Relaxed surfaces of YAlSSe2 (Pnma)

Miller indices refer to the conventional cell with roughly a = 7.1 Å, b = 9.1 Å, c = 6.5 Å. A slab's termination, or an adsorbate's site, needn't be the most stable one. Unless it was free, the lattice is the bulk crystal's, which may come from another functional.

A (100) slab (8 Al, 8 S, 16 Se and 8 Y atoms), relaxed in r2SCAN+rVV10:
40
Lattice="6.5012 0 0 0 9.0841 0 0 0 28.545" pbc="T T F"
Se 3.956 4.978 7.441
Se 4.493 8.8 7.642
S 0.766 6.533 8.294
Y 3.567 2.329 8.506
S 6.157 2.621 8.817
Al 5.87 4.832 8.809
Al 6.351 8.469 9.016
Y 3.146 6.781 9.551
Se 1.905 0.412 9.945
Se 2.249 3.993 10.407
Se 5.451 5.134 11.225
Se 5.391 8.582 11.249
Y 0.168 2.333 11.542
S 2.493 6.84 12.217
Al 3.348 4.547 12.484
S 4.146 2.182 12.635
Al 3.32 8.995 12.584
Y 0.01 6.815 13.321
Se 1.195 0.587 13.692
Se 1.192 4.02 13.782
Se 4.443 5.056 14.723
Se 4.446 8.489 14.813
Y 3.26 2.261 15.184
Al 0.07 0.081 15.921
S 0.895 6.894 15.87
Al 0.097 4.528 16.021
S 5.744 2.236 16.288
Y 3.419 6.743 16.963
Se 2.14 0.494 17.256
Se 2.2 3.942 17.28
Se 5.499 5.082 18.098
Se 5.155 8.663 18.56
Y 6.396 2.294 18.954
Al 3.101 0.607 19.489
Al 2.62 4.244 19.695
S 2.906 6.454 19.688
Y 0.317 6.747 19.999
S 4.016 2.542 20.211
Se 1.243 0.276 20.863
Se 0.706 4.098 21.064

A (121) slab (16 Al, 16 S, 32 Se and 16 Y atoms), relaxed in r2SCAN+rVV10 with the first 30 atoms held:
80
Lattice="9.6408 0 0 -0.8728 13.2176 0 0 0 27.8772" pbc="T T F"
Y -0.098 1.631 11.877
Y 4.611 1.542 11.961
Se 4.56 11.975 12.202
Al 2.628 4.5 12.289
Al 7.449 4.5 12.289
Al 2.192 11.109 12.289
Al 7.012 11.109 12.289
Se -0.176 10.242 12.376
Y 0.646 7.457 12.617
Y 5.354 7.369 12.701
Se 5.081 4.365 13.15
S 7.836 6.584 13.444
Se 3.101 9.014 13.538
Se 2.156 2.376 13.566
S 7.694 12.997 13.629
S 1.946 5.733 14.249
Se 8.358 3.137 14.311
Se 6.54 9.716 14.339
S 1.804 12.146 14.433
Se 5.432 1.148 14.728
Y 4.286 11.361 15.176
Y -0.646 11.273 15.26
Se 0.176 8.488 15.501
Al 3.065 1.013 15.588
Al 7.885 1.013 15.588
Al 2.628 7.621 15.588
Al 7.449 7.621 15.588
Se 5.081 6.755 15.676
Y 5.902 3.97 15.916
Y 0.97 3.881 16
Se 6.65 4.009 7.378
S 1.102 12.808 7.587
Se 7.493 10.046 7.717
S 1.916 5.95 7.765
Se 4.714 8.03 8.02
Se 5.433 0.474 8.604
Y 4.4 5.22 8.633
Y 9.146 5.048 8.733
Se -0.131 2.254 8.839
Al 7.146 2.226 8.876
Al 3.052 0.853 8.981
Al 2.396 7.806 9.077
Al 7.028 8.249 9.208
Y 5.206 10.968 9.262
Y 0.073 11.078 9.292
Se -0.117 7.876 9.72
S 2.612 10.02 9.917
S 3.353 3.036 9.993
Se 6.655 5.944 10.269
Se 7.503 12.5 10.344
Se 3.175 6.537 11.059
S 6.222 9.268 11.067
Se 1.402 13.182 11.122
S 7.005 2.478 11.183
Se 0.228 4.625 11.449
Se 0.645 0.887 16.428
S 3.509 3.034 16.694
Se 8.239 5.548 16.755
S 3.419 9.462 16.81
Se 6.466 12.193 16.818
Se 2.138 6.23 17.534
Se 2.985 12.786 17.608
S 7.16 2.476 17.884
S 7.029 8.71 17.96
Se 0.117 10.854 18.157
Y -0.073 7.652 18.585
Y 4.434 7.762 18.615
Al 2.613 10.481 18.669
Al 7.245 10.924 18.8
Al 7.462 4.659 18.896
Se 1.003 3.258 19.039
Al 3.368 3.286 19.001
Y 1.367 0.465 19.144
Y 6.114 0.292 19.244
Se 5.081 5.038 19.274
Se 4.926 10.7 19.857
S 7.725 12.78 20.113
Se 2.147 8.684 20.16
S 8.539 5.922 20.29
Se 3.863 1.504 20.499

A (010) slab (8 Al, 8 S, 16 Se and 8 Y atoms), relaxed in r2SCAN+rVV10:
40
Lattice="6.5012 0 0 0 7.1189 0 0 0 33.4683" pbc="T T F"
Se 5.416 6.011 7.924
Se 4.588 2.337 8.051
Al 6.202 3.916 8.252
S 1.11 3.228 9.8
Y 6.335 0.754 9.91
Y 3.518 4.5 9.889
S 2.405 6.907 9.888
Se 4.414 2.323 11.622
Se 5.369 5.832 11.67
Al 3.113 7.1 12.081
Al 0.004 3.544 12.266
Se 1.115 1.323 12.752
Se 2.067 4.832 12.759
S 3.997 0.177 14.401
Y 3.164 2.749 14.462
S 5.685 3.775 14.491
Y 0.057 6.337 14.486
Se 1.132 1.297 16.215
Se 2.096 4.826 16.22
Al 3.233 7.105 16.695
Al 6.484 3.573 16.773
Se 5.346 5.852 17.248
Se 4.383 2.262 17.253
Y 6.415 0.811 19.006
Y 3.307 4.341 18.982
S 2.434 6.903 18.977
S 0.746 3.382 19.068
Se 4.365 2.237 20.717
Se 5.318 5.846 20.71
Al 3.255 0.015 21.202
Al 6.363 3.578 21.387
Se 1.163 1.236 21.846
Se 2.119 4.846 21.798
Y 3.084 2.805 23.558
S 5.656 3.772 23.581
Y 0.267 6.179 23.579
S 4.36 0.331 23.668
Al 2.951 6.762 25.217
Se 1.337 1.222 25.417
Se 2.165 4.667 25.544

A (101) slab (12 Al, 12 S, 24 Se and 12 Y atoms), relaxed in r2SCAN+rVV10:
60
Lattice="9.0841 0 0 0 9.6408 0 0 0 29.742" pbc="T T F"
Se 0.474 1.497 7.587
Se 4.068 1.497 7.587
Y 2.271 3.644 8.376
Y 2.271 9.417 8.777
S 2.271 6.497 8.972
Se 5.023 4.397 9.201
Se 8.604 4.397 9.201
S 6.813 1.08 9.585
Al 4.742 1.999 9.867
Al 8.884 1.999 9.867
Al 0.133 6.508 10.253
Al 4.409 6.508 10.253
S 2.271 2.21 10.556
S 6.813 6.983 10.656
Se 0.426 8.861 10.83
Se 4.117 8.861 10.83
Y 6.813 4.488 11.777
Y 6.813 9.438 11.932
Se 5.052 2.242 12.43
Se 8.574 2.242 12.43
Se 0.569 5.594 12.479
Se 3.973 5.594 12.479
Y 2.271 8.109 12.976
Y 2.271 3.302 13.059
S 2.271 0.884 14.215
Se 5.086 8.592 14.191
Se 8.54 8.592 14.191
S 6.813 5.456 14.372
Al 0 1.319 14.871
Al 4.542 1.319 14.871
Al 0 6.14 14.871
Al 4.542 6.14 14.871
S 2.271 6.824 15.37
S 6.813 1.754 15.527
Se 0.544 3.687 15.551
Se 3.998 3.687 15.551
Y 6.813 8.977 16.683
Y 6.813 4.171 16.766
Se 0.51 0.396 17.312
Se 4.032 0.396 17.312
Se 5.111 6.685 17.263
Se 8.515 6.685 17.263
Y 2.271 2.842 17.81
Y 2.271 7.792 17.965
Se 4.968 3.418 18.912
Se 8.659 3.418 18.912
S 2.271 5.296 19.086
S 6.813 0.429 19.186
Al 4.675 5.772 19.489
Al 8.952 5.772 19.489
Al 0.2 0.64 19.875
Al 4.342 0.64 19.875
S 2.271 1.558 20.157
Se 0.481 7.883 20.541
Se 4.062 7.883 20.541
S 6.813 5.782 20.77
Y 6.813 2.862 20.965
Y 6.813 8.635 21.366
Se 5.016 1.142 22.155
Se 8.61 1.142 22.155

A (210) slab (32 Al, 32 S, 64 Se and 32 Y atoms), relaxed in r2SCAN+rVV10 with the first 60 atoms held:
160
Lattice="13.0023 0 0 0 19.5132 0 0 0 28.5565" pbc="T T F"
Se 1.145 3.561 11.965
Se 7.646 3.561 11.965
Se 2.106 13.318 11.965
Se 8.607 13.318 11.965
Y 6.418 0.774 12.536
Y 12.92 0.774 12.536
Y 3.333 10.531 12.536
Y 9.835 10.531 12.536
Al 0 8.125 12.621
Al 6.501 8.125 12.621
Al 3.251 17.881 12.621
Al 9.752 17.881 12.621
Y 3.168 5.719 12.706
Y 9.669 5.719 12.706
Y 0.083 15.476 12.706
Y 6.584 15.476 12.706
Se 4.395 2.932 13.278
Se 10.896 2.932 13.278
Se 5.356 12.689 13.278
Se 11.858 12.689 13.278
S 5.708 6.083 13.635
S 12.209 6.083 13.635
S 4.044 15.84 13.635
S 10.545 15.84 13.635
Se 2.106 8.097 14.01
Se 8.607 8.097 14.01
Se 1.145 17.854 14.01
Se 7.646 17.854 14.01
Al 0 3.896 14.278
Al 6.501 3.896 14.278
Al 3.251 13.652 14.278
Al 9.752 13.652 14.278
Se 5.356 9.451 14.546
Se 11.858 9.451 14.546
Se 4.395 19.207 14.546
Se 10.896 19.207 14.546
S 0.793 1.709 14.921
S 7.294 1.709 14.921
S 2.458 11.465 14.921
S 8.959 11.465 14.921
Se 2.106 4.86 15.279
Se 8.607 4.86 15.279
Se 1.145 14.616 15.279
Se 7.646 14.616 15.279
Y 3.333 2.073 15.85
Y 9.835 2.073 15.85
Al 3.251 9.423 15.935
Al 9.752 9.423 15.935
Y 6.418 11.829 15.85
Y 12.92 11.829 15.85
Al 0 19.18 15.935
Al 6.501 19.18 15.935
Y 0.083 7.017 16.02
Y 6.584 7.017 16.02
Y 3.168 16.774 16.02
Y 9.669 16.774 16.02
Se 5.356 4.231 16.592
Se 11.858 4.231 16.592
Se 4.395 13.987 16.592
Se 10.896 13.987 16.592
Se 12.034 6.371 7.81
Se 5.706 6.918 7.829
Se 4.219 16.128 7.81
Se 10.547 16.675 7.829
S 2.309 8.58 8.075
S 9.604 8.606 8.112
S 0.942 18.337 8.075
S 6.649 18.362 8.112
Se 1.997 2.576 8.362
Se 1.253 12.332 8.362
Se 8.478 2.314 8.595
Se 7.775 12.07 8.595
Y 7.238 9.117 9.028
Y 9.015 18.873 9.028
Y 12.537 8.778 9.104
Y 3.716 18.535 9.104
Al 0.833 0.709 9.22
Al 3.805 7.152 9.216
Al 2.418 10.465 9.22
Al 12.447 16.909 9.216
Al 10.074 6.761 9.282
Al 6.179 16.518 9.282
Y 6.511 4.296 9.457
Y 0.044 4.401 9.526
Y 9.742 14.053 9.457
Y 3.207 14.158 9.526
Se 11.781 1.641 9.81
Se 4.472 11.397 9.81
Se 5.191 1.685 9.889
Se 11.062 11.441 9.889
S 3.952 4.948 10.128
S 12.301 14.704 10.128
S 10.51 4.718 10.334
S 5.743 14.475 10.334
Al 3.135 2.667 10.629
Al 0.115 12.424 10.629
Se 7.762 6.734 10.667
Se 8.491 16.491 10.667
Al 9.534 2.537 10.753
Se 1.091 6.819 10.792
Al 6.719 12.294 10.753
Se 2.16 16.576 10.792
S 2.254 0.423 11.132
S 0.997 10.179 11.132
Se 10.897 8.148 11.333
Se 4.365 8.161 11.339
Se 5.356 17.905 11.333
Se 11.888 17.918 11.339
S 8.926 0.355 11.541
S 7.327 10.112 11.541
S 10.564 7.425 16.992
S 5.689 17.181 16.992
Se 7.593 9.368 17.193
Se 8.66 19.125 17.193
Se 1.196 9.418 17.27
Se 2.054 19.175 17.27
S 4.268 7.353 17.461
S 11.985 17.11 17.461
Se 5.27 0.994 17.766
Al 9.941 5.236 17.801
Se 10.983 10.751 17.766
Al 6.312 14.993 17.801
Se 11.829 1.02 17.88
Al 3.363 5.15 17.92
Se 4.424 10.777 17.88
Al 12.89 14.906 17.92
S 2.389 2.999 18.21
S 0.861 12.756 18.21
S 9.146 2.98 18.353
S 7.107 12.737 18.353
Se 7.715 6.097 18.709
Se 1.337 6.195 18.729
Se 8.538 15.853 18.709
Se 1.914 15.951 18.729
Y 6.6 3.213 19.002
Y 9.653 12.97 19.002
Y 12.882 3.677 19.131
Y 3.371 13.433 19.131
Al 9.558 0.612 19.191
Al 6.695 10.368 19.191
Al 2.688 1.127 19.447
Al 5.648 6.919 19.378
Al 0.562 10.884 19.447
Al 10.605 16.675 19.378
Y 10.439 8.517 19.467
Y 2.843 8.76 19.497
Y 5.814 18.274 19.467
Y 0.407 18.517 19.497
Se 10.98 5.628 19.969
Se 5.273 15.385 19.969
Se 4.548 4.983 20.158
Se 11.705 14.74 20.158
S 5.481 8.784 20.538
S 12.783 9.137 20.516
S 10.772 18.541 20.538
S 3.469 18.894 20.516
Se 7.563 0.853 20.561
Se 8.69 10.61 20.561
Se 0.754 1.493 20.815
Se 2.497 11.25 20.815
